Relaxed structures: Fm-3m K2S(111) on R-3c LaAlO3(0001)

2 cells of K2S(111) on 2 of LaAlO3(0001), with [10-1] along [2-1-10]; the film is strained by +2.7% and +2.7% in the plane and −2.2% along its normal. The learned potential PET-MAD placed the film on the substrate, for up to three pairs of terminations. DFT then relaxed up to 6 Å on each side of the interface, with the rest of the substrate held and the rest of the film rigid, and the same atoms of each slab alone.

The interface (18 Al, 20 K, 18 La, 54 O and 10 S atoms), relaxed in r2SCAN+rVV10:
120
Lattice="-2.6748 4.6329 0 -8.0244 -4.6329 0 0 0 53.76" pbc="T T F"
O -5.95 2.6 6.691
La -5.327 -2.929 6.952
O -6.594 -0.942 7.115
O -9.304 -0.268 7.254
Al -8.057 -1.295 8.132
Al -5.385 3.041 8.229
O -2.523 -0.035 9.028
O -6.782 -2.535 9.09
O -9.333 -2.216 9.115
La -10.658 -0.005 9.109
O -4.114 2.171 9.085
O -4.148 -2.184 9.152
La -5.385 -0.006 9.195
O -7.773 -0.012 9.364
Al -2.652 1.532 10.083
Al -5.378 -3.07 10.275
La -8.071 -1.582 11.325
O -5.556 -1.486 11.277
O -3.944 0.643 11.267
O -1.303 0.866 11.307
O -2.798 3.088 11.268
La -2.634 -1.514 11.367
O -9.307 0.681 11.352
O -6.605 1.007 11.38
Al -5.362 0.017 12.398
Al 0 0.002 12.389
O -7.874 -3.089 13.487
La -5.35 -3.089 13.487
O -9.437 -0.902 13.487
O -4.087 -0.902 13.487
O -6.762 -0.642 13.487
O -1.413 -0.642 13.487
O -5.199 1.544 13.487
La -2.675 1.544 13.487
Al -8.024 -1.544 14.576
Al -2.675 -1.544 14.576
O -6.612 -2.186 15.665
O -8.175 0 15.665
La -5.35 0 15.665
O -2.825 0 15.665
La 0 0 15.665
O -6.612 2.186 15.665
O -1.262 2.186 15.665
O -3.937 2.447 15.665
Al -5.35 -3.089 16.753
Al -2.675 1.544 16.753
O -6.762 -3.73 17.842
La -8.024 -1.544 17.842
O -5.199 -1.544 17.842
La -2.675 -1.544 17.842
O -6.762 0.642 17.842
O -1.413 0.642 17.842
O -4.087 0.902 17.842
O -2.524 3.089 17.842
Al -5.35 0 18.931
Al 0 0 18.931
O -8.175 -3.089 20.02
La -5.35 -3.089 20.02
O -6.612 -0.902 20.02
O -9.287 -0.642 20.02
O -3.937 -0.642 20.02
O -5.5 1.544 20.02
La -2.675 1.544 20.02
O -3.937 3.73 20.02
Al -8.021 -1.551 21.119
Al -5.338 3.068 21.114
O -4.088 2.077 22.132
La -7.978 -4.599 22.185
O -6.719 -2.413 22.205
O -4.09 -2.187 22.242
O -2.469 -0.062 22.25
La -5.384 -0.024 22.16
O -1.382 2.389 22.17
O -7.903 -0.008 22.253
Al -2.649 1.519 23.27
Al -5.374 -3.075 23.434
O -2.896 3.115 24.127
La -5.301 3.114 24.316
La -8.077 -1.558 24.374
O -3.901 0.643 24.371
O -9.399 0.68 24.394
O -6.594 0.929 24.431
O -5.517 -1.501 24.494
O -1.238 0.966 24.455
Al -5.323 0.062 25.286
Al -2.667 4.38 25.376
O -9.412 -1.223 26.284
O -1.468 -0.744 26.376
La -2.714 1.463 26.776
O -4.884 0.477 26.88
K -5.755 2.821 28.341
K -7.731 -1.041 28.394
S -2.627 1.563 29.537
S -5.498 -2.938 29.729
K -8.03 -4.587 30.47
K -5.369 0.103 30.591
K -2.655 1.615 32.743
K -5.387 -3.018 32.787
S -8.033 -4.564 33.717
S -5.358 0.069 33.717
K -8.032 -1.475 34.725
K -2.683 -1.475 34.725
K -8.032 -4.564 36.868
K -5.357 0.068 36.868
S -8.033 -1.475 37.877
S -2.683 -1.476 37.877
K -5.357 -3.019 38.885
K -2.683 1.614 38.885
K -8.032 -1.476 41.028
K -2.682 -1.476 41.028
S -5.358 -3.02 42.037
S -2.683 1.613 42.037
K -8.027 -4.56 43.02
K -5.353 0.073 43.02
K -5.369 -3.028 45.159
K -2.695 1.605 45.159
S -8.034 -4.57 46.185
S -5.359 0.063 46.185
K -8.036 -1.478 47.163
K -2.687 -1.478 47.163

The strained slab of Fm-3m K2S(111) alone (20 K and 10 S atoms), relaxed in r2SCAN+rVV10:
30
Lattice="-2.6748 4.6329 0 -8.0244 -4.6329 0 0 0 32" pbc="T T F"
K -2.638 -1.499 6.718
K -7.967 -1.486 6.751
S -5.312 -3.044 7.702
S -2.641 1.586 7.701
K -8.015 -4.606 8.747
K -5.316 0.04 8.753
K -5.327 -3.047 10.887
K -2.648 1.586 10.883
S -8.002 -4.591 11.891
S -5.327 0.042 11.891
K -8.001 -1.502 12.899
K -2.652 -1.502 12.899
K -8.001 -4.591 15.042
K -5.326 0.041 15.042
S -8.002 -1.502 16.051
S -2.652 -1.502 16.051
K -5.327 -3.046 17.059
K -2.652 1.587 17.059
K -8.001 -1.503 19.202
K -2.651 -1.503 19.202
S -5.327 -3.047 20.211
S -2.652 1.586 20.211
K -7.996 -4.587 21.194
K -5.322 0.046 21.194
K -5.339 -3.055 23.334
K -2.664 1.578 23.334
S -8.003 -4.597 24.359
S -5.329 0.036 24.359
K -8.005 -1.505 25.338
K -2.656 -1.505 25.338
